Relaxed surfaces of HgGa2SeS3 (P1)

Miller indices refer to the conventional cell with roughly a = 5.5 Å, b = 5.5 Å, c = 6.5 Å, alpha = 64.6°, beta = 64.6°, gamma = 90.0°. A slab's termination, or an adsorbate's site, needn't be the most stable one. Unless it was free, the lattice is the bulk crystal's, which may come from another functional.

A (201) slab (8 Ga, 4 Hg, 12 S and 4 Se atoms), relaxed in r2SCAN+rVV10 with the first 10 atoms held:
28
Lattice="5.5075 0 0 0.0634 10.2965 0 0 0 25.5936" pbc="T T F"
Ga 0.172 7.661 11.333
Hg 2.899 5.058 11.355
Ga 2.946 10.198 11.389
S 4.183 1.294 12.634
S 1.677 8.775 12.635
S 1.422 3.634 12.854
Se 4.313 6.543 12.959
Ga 2.933 2.483 14.116
Hg 0.215 10.177 14.137
Ga 0.199 5.02 14.171
S 3.796 1.024 6.864
S 1.474 3.901 7.121
Ga 2.856 2.495 8.198
Hg 5.367 0.545 8.568
Ga 0.447 4.717 8.843
S 4.25 3.658 9.734
S 1.406 6.505 9.778
Se 1.602 1.488 10.116
S 4.228 8.857 10.068
S 4.38 3.65 15.414
S 1.405 6.492 15.446
S 4.349 8.702 15.731
Se 1.594 1.381 15.823
Ga 2.666 9.729 16.687
Hg 3.101 5.593 16.919
Ga 0.216 7.503 17.236
S 1.615 8.856 18.365
Se 4.757 5.976 18.707

A (201) slab (12 Ga, 6 Hg, 18 S and 6 Se atoms), relaxed in r2SCAN+rVV10 with the first 18 atoms held:
42
Lattice="5.5075 0 0 0.0634 10.2965 0 0 0 31.1581" pbc="T T F"
S 4.183 1.294 12.634
S 1.677 8.775 12.635
S 1.422 3.634 12.854
Se 4.313 6.543 12.959
Ga 2.933 2.483 14.116
Hg 0.215 10.177 14.137
Ga 0.199 5.02 14.171
S 4.438 3.598 15.417
S 1.5 6.413 15.417
S 4.246 8.753 15.636
Se 1.566 1.366 15.741
Hg 2.976 5 16.919
Ga 0.249 7.602 16.898
Ga 3.023 10.139 16.953
S 4.261 1.235 18.199
S 1.755 8.717 18.2
S 1.499 3.576 18.419
Se 4.391 6.485 18.524
S 3.798 1.036 6.846
S 1.475 3.901 7.122
Ga 2.857 2.496 8.199
Hg 5.402 0.599 8.52
Ga 0.448 4.719 8.844
S 4.254 3.654 9.735
S 1.395 6.506 9.783
S 4.233 8.846 10.007
Se 1.62 1.468 10.113
Hg 2.918 5.083 11.345
Ga 0.147 7.699 11.313
Ga 2.98 10.148 11.351
Ga 3.04 2.469 19.697
Hg 0.281 10.159 19.718
Ga 0.251 4.922 19.767
S 4.458 3.586 21.035
S 1.47 6.421 21.015
S 4.428 8.645 21.292
Se 1.691 1.332 21.39
Ga 2.748 9.675 22.252
Hg 3.15 5.581 22.524
Ga 0.293 7.449 22.798
S 1.694 8.8 23.928
Se 4.832 5.934 24.286
